Ag2ZnGa2S5 (Cm)

Ag2ZnGa2S5 was modelled from Ag2ZnIn2S5 (Cm; itself a constructed crystal) by replacing In by Ga.

Method
We optimised the atoms and lattice with plane-wave r2SCAN in VASP, keeping the symmetry. We then ran G0W0@r2SCAN (VASP) on the result. For comparison we relaxed it with PBEsol (GPAW).

Computing times, on virtual CPUs of a shared Intel Xeon server
Method | k-points | One run
r2SCAN (VASP) | 6×5×6 | not given
r2SCAN (GPAW) | 6×5×6 | 9.3 min on 8 CPUs
PBEsol (GPAW) | 6×5×6 | 3.5 min on 6 CPUs
mBJ (VASP) | 6×5×6 | not given
TASK (GPAW) | 6×5×6 | 6.5 min on 6 CPUs
HSE06 (VASP) | 4×3×4 | not given
G0W0@r2SCAN (VASP) | 3×2×3 | not given
evGW0@r2SCAN (VASP) | 3×2×3 | not given
One run is the wall time to compute the 10-atom cell from scratch, at fixed geometry with those k-points, plus any analysis of its bands, orbitals and charges, which differs between methods.

The G0W0@r2SCAN gap is rough, as its basis and k-mesh aren't fully converged. The formation energy's elemental references include the S8 molecule.

Structure
data_Ag2ZnGa2S5
_symmetry_space_group_name_H-M 'Cm'
_symmetry_Int_Tables_number 8
_cell_length_a 20.084
_cell_length_b 3.773
_cell_length_c 5.807
_cell_angle_alpha 90
_cell_angle_beta 106.79
_cell_angle_gamma 90
loop_
_atom_site_label
_atom_site_fract_x
_atom_site_fract_y
_atom_site_fract_z
S1 0.1067 0 0.3721
S2 0.316 0 0.596
S3 0.5087 0 0.723
S4 0.7047 0 0.9198
S5 0.8958 0 0.1641
Zn1 0.4097 0 0.409
Ag1 0.0014 0 0.0082
Ag2 0.212 0 0.2229
Ga1 0.6047 0 0.5988
Ga2 0.8053 0 0.8202

Stability
At 0 K, the machine-learned potential PET-MAD-S 1.6 finds no imaginary vibration in a supercell of 80 atoms.

Properties
Property | r2SCAN | G0W0@r2SCAN | PBEsol
Band gap (eV) | 0.99 | 1.76 | 0.39
Formation energy (eV/atom) | −0.680 | n/a | −0.558
Volume per atom (Å³) | 21.06 | n/a | 20.80
Harmonic-mean electron mass (m_e) | 0.181 | n/a | 0.122

In r2SCAN the gap is nearly direct; the valence edge is mainly S p and Ag d; the conduction edge is mainly S s and Ga s. The self-consistent evGW0@r2SCAN in the program VASP gives a band gap of 1.88 eV.